Relaxed surfaces of Nb4GaC2 (P63/mmc)

Miller indices refer to the conventional cell with roughly a = 3.1 Å, c = 23.4 Å. A slab's termination, or an adsorbate's site, needn't be the most stable one. Unless it was free, the lattice is the bulk crystal's, which may come from another functional.

A (10-12) slab (16 C, 8 Ga and 32 Nb atoms), relaxed in r2SCAN with the first 23 atoms held:
56
Lattice="3.1301 0 0 0 24.1883 0 0 0 27.5033" pbc="T T F"
Nb 0 2.011 11.702
Nb 0 18.532 11.793
Ga 1.565 16.217 12.188
C 1.565 0.591 12.303
Nb 1.565 8.851 12.348
C 0 12.685 12.303
Nb 0 6.235 12.674
Nb 0 23.381 12.908
Nb 1.565 20.742 13.229
Nb 1.565 13.7 13.463
C 1.565 7.25 13.834
Nb 0 11.085 13.789
C 0 19.344 13.834
Ga 0 3.718 13.949
Nb 1.565 1.404 14.344
Nb 1.565 17.924 14.435
Ga 0 15.61 14.83
C 1.565 12.077 14.944
C 0 24.171 14.944
Nb 0 8.243 14.99
Nb 1.565 5.627 15.315
Nb 1.565 22.774 15.55
Nb 0 20.135 15.87
Nb 0 7.349 7.62
C 1.565 8.465 8.44
Ga 0 4.785 8.728
Nb 0 12.226 8.774
Nb 1.565 2.545 9.213
C 0 1.113 9.527
Nb 0 9.423 9.635
C 1.565 13.373 9.606
Nb 1.565 6.807 10.044
Nb 1.565 24.024 10.293
Nb 0 21.316 10.73
Nb 0 14.241 10.821
C 1.565 19.873 11.094
C 0 7.871 11.182
Nb 1.565 11.665 11.185
Ga 1.565 4.345 11.307
Nb 0 13.106 16.067
C 0 6.533 16.521
Nb 1.565 10.514 16.505
C 1.565 18.755 16.464
Ga 1.565 3.1 16.557
Nb 0 0.714 16.981
Nb 0 17.336 17.041
Nb 1.565 7.642 17.37
Ga 1.565 15.034 17.351
C 0 11.463 17.694
C 1.565 23.59 17.71
Nb 0 22.159 18.061
Nb 1.565 19.445 18.502
Nb 1.565 12.614 18.584
C 0 18.145 19.245
Nb 1.565 16.697 19.512
Ga 0 14.441 19.981

A (20-21) slab (32 C, 16 Ga and 64 Nb atoms), relaxed in r2SCAN:
112
Lattice="3.1301 0 0 1.5651 47.2235 0 0 0 28.537" pbc="T T F"
Ga 1.565 5.832 7.581
Nb 3.13 3.674 8.395
Nb 3.13 7.88 8.636
Ga 1.565 29.307 8.769
C 1.565 2.288 8.891
Nb 3.13 12.929 9.135
C 1.565 9.165 9.317
Nb 3.13 22.026 9.562
Nb 3.13 27.134 9.566
Nb 3.13 1.125 9.837
C 1.565 14.17 9.806
Nb 3.13 31.396 9.764
C 1.565 20.724 10.108
C 1.565 25.778 10.1
Nb 3.13 36.497 10.24
Ga 3.13 5.683 10.257
Nb 3.13 10.311 10.331
C 1.565 32.698 10.421
Nb 3.13 45.762 10.723
Nb 1.565 3.452 10.925
Nb 3.13 15.212 10.875
C 1.565 37.741 10.91
Nb 3.13 24.535 10.994
Nb 3.13 19.587 11.075
Nb 1.565 7.811 11.186
C 1.565 44.417 11.329
Ga 3.13 29.183 11.401
Nb 3.13 33.852 11.427
Nb 1.565 12.752 11.64
C 3.13 2.14 11.729
Ga 1.565 17.359 11.82
Nb 3.13 38.783 11.981
C 3.13 9.028 12.121
Nb 1.565 21.967 12.066
Nb 1.565 26.946 12.092
Nb 3.13 43.217 12.234
Nb 1.565 31.346 12.294
Nb 1.565 0.865 12.541
C 3.13 13.929 12.615
Nb 1.565 36.312 12.734
Ga 1.565 5.523 12.836
C 3.13 20.7 12.927
C 3.13 25.63 12.895
Ga 1.565 40.954 12.914
Nb 1.565 10.174 13.113
C 3.13 32.58 13.216
Nb 1.565 45.568 13.324
Nb 3.13 3.291 13.589
Nb 1.565 15.091 13.595
C 3.13 37.491 13.712
Nb 3.13 7.638 13.843
Nb 1.565 19.449 13.794
Nb 1.565 24.392 13.773
Ga 1.565 29.062 13.958
C 3.13 44.281 14.121
Nb 1.565 33.729 14.206
Nb 3.13 12.561 14.331
C 1.565 2.009 14.416
Ga 3.13 17.228 14.579
Nb 3.13 26.84 14.743
Nb 1.565 38.651 14.694
C 1.565 8.799 14.825
Nb 3.13 21.898 14.764
Nb 3.13 31.199 14.942
Nb 1.565 42.999 14.948
Nb 3.13 0.722 15.213
C 1.565 13.71 15.321
Nb 3.13 36.116 15.425
Ga 3.13 5.336 15.623
C 1.565 20.659 15.642
C 1.565 25.59 15.61
Ga 3.13 40.767 15.701
Nb 3.13 9.978 15.803
C 1.565 32.361 15.922
Nb 3.13 45.425 15.996
Nb 3.13 14.944 16.243
Nb 1.565 3.073 16.303
Nb 3.13 19.344 16.445
C 1.565 37.262 16.416
Nb 3.13 24.323 16.471
Nb 1.565 7.507 16.556
Ga 3.13 28.931 16.718
C 1.565 44.15 16.808
Nb 3.13 33.538 16.897
Nb 1.565 12.438 17.11
Ga 1.565 17.107 17.136
C 3.13 1.873 17.208
Nb 3.13 38.478 17.351
Nb 1.565 21.755 17.543
Nb 1.565 26.703 17.462
C 3.13 8.549 17.627
Nb 3.13 42.838 17.612
Nb 1.565 31.078 17.662
Nb 1.565 0.528 17.814
C 3.13 13.592 18.116
Nb 1.565 35.979 18.206
Nb 1.565 9.793 18.297
Ga 1.565 40.607 18.28
C 3.13 20.512 18.437
C 3.13 25.566 18.429
C 3.13 32.12 18.731
Nb 1.565 45.165 18.7
Nb 1.565 14.894 18.773
Nb 1.565 19.156 18.971
Nb 1.565 24.264 18.975
C 3.13 37.125 19.22
Nb 1.565 33.361 19.402
C 3.13 44.002 19.646
Ga 3.13 16.983 19.768
Nb 1.565 38.41 19.901
Nb 1.565 42.615 20.142
Ga 3.13 40.458 20.956

A (20-23) slab (32 C, 16 Ga and 64 Nb atoms), relaxed in r2SCAN with the first 56 atoms held:
112
Lattice="3.1301 0 0 1.5651 47.8419 0 0 0 28.4361" pbc="T T F"
Ga 1.565 16.654 11.696
Nb 1.565 38.363 11.773
C 3.13 44.019 11.832
Nb 3.13 2.443 11.996
C 3.13 13.134 12.006
Nb 3.13 23.847 12.02
Nb 3.13 35.769 12.243
Nb 1.565 9.308 12.263
Nb 1.565 21.23 12.486
C 1.565 31.943 12.5
Nb 1.565 42.634 12.51
C 1.565 1.058 12.674
Nb 3.13 6.714 12.733
Ga 3.13 28.423 12.81
Ga 3.13 40.345 13.032
Nb 1.565 14.212 13.109
C 3.13 19.868 13.168
Nb 1.565 26.134 13.332
C 1.565 36.824 13.342
Nb 1.565 47.538 13.356
Nb 3.13 11.618 13.579
Nb 3.13 32.998 13.599
C 1.565 7.792 13.836
Nb 1.565 18.483 13.846
Nb 3.13 44.92 13.821
C 3.13 24.749 14.01
Ga 3.13 4.271 14.145
Nb 1.565 30.405 14.068
Ga 3.13 16.194 14.368
Nb 3.13 37.902 14.445
C 1.565 43.558 14.503
Nb 1.565 1.982 14.667
C 1.565 12.673 14.677
Nb 1.565 23.386 14.692
Nb 3.13 8.847 14.934
Nb 1.565 35.309 14.914
Nb 3.13 20.769 15.157
C 3.13 31.483 15.171
Nb 3.13 42.173 15.181
C 3.13 0.597 15.345
Nb 1.565 6.253 15.404
Ga 1.565 27.962 15.481
Ga 1.565 39.884 15.703
Nb 3.13 13.751 15.78
C 1.565 19.407 15.839
Nb 3.13 25.673 16.003
C 3.13 36.364 16.013
Nb 3.13 47.077 16.027
Nb 1.565 11.157 16.25
Nb 1.565 32.538 16.27
C 3.13 7.331 16.507
Nb 3.13 18.022 16.517
Nb 1.565 44.46 16.493
C 1.565 24.288 16.681
Nb 3.13 29.944 16.74
Ga 1.565 3.811 16.816
Nb 3.13 7.549 7.622
Ga 3.13 29.293 7.612
Nb 1.565 27.061 8.196
C 1.565 8.706 8.382
Nb 3.13 12.476 8.507
C 3.13 25.63 8.544
Ga 3.13 5.052 8.87
Nb 1.565 31.207 8.894
C 1.565 13.668 9.275
Nb 1.565 24.374 9.359
Nb 1.565 2.846 9.481
Nb 3.13 9.731 9.521
C 3.13 32.406 9.716
Nb 1.565 36.225 9.84
C 3.13 1.433 9.872
Nb 3.13 21.696 9.944
Nb 1.565 7.141 10.075
Ga 1.565 28.854 10.257
Nb 3.13 14.602 10.438
C 1.565 20.285 10.397
C 3.13 37.422 10.609
Nb 1.565 0.199 10.708
Nb 3.13 26.573 10.693
Nb 1.565 33.422 10.849
Nb 1.565 12.053 10.949
C 3.13 8.266 11.153
Nb 3.13 19 11.183
Nb 1.565 45.391 11.299
C 1.565 25.189 11.352
Nb 3.13 30.855 11.432
Ga 1.565 4.752 11.474
Ga 1.565 15.739 16.958
Nb 1.565 37.451 17.081
Nb 3.13 22.913 17.216
C 3.13 43.117 17.162
Nb 3.13 1.439 17.34
Nb 1.565 8.42 17.348
C 3.13 12.143 17.432
Nb 3.13 34.885 17.665
Nb 1.565 20.247 17.818
Nb 1.565 41.731 17.818
C 1.565 30.885 17.904
C 1.565 0.168 18.138
Nb 1.565 13.331 18.274
Ga 3.13 39.451 18.255
C 3.13 18.996 18.647
Nb 1.565 46.602 18.57
Nb 3.13 32.082 18.673
C 1.565 35.902 18.797
Nb 1.565 17.564 19.002
Nb 3.13 43.919 19.159
Ga 3.13 15.295 19.514
Nb 3.13 37.1 19.62
C 1.565 42.663 19.973
Nb 3.13 41.232 20.32
Ga 1.565 39.004 20.911
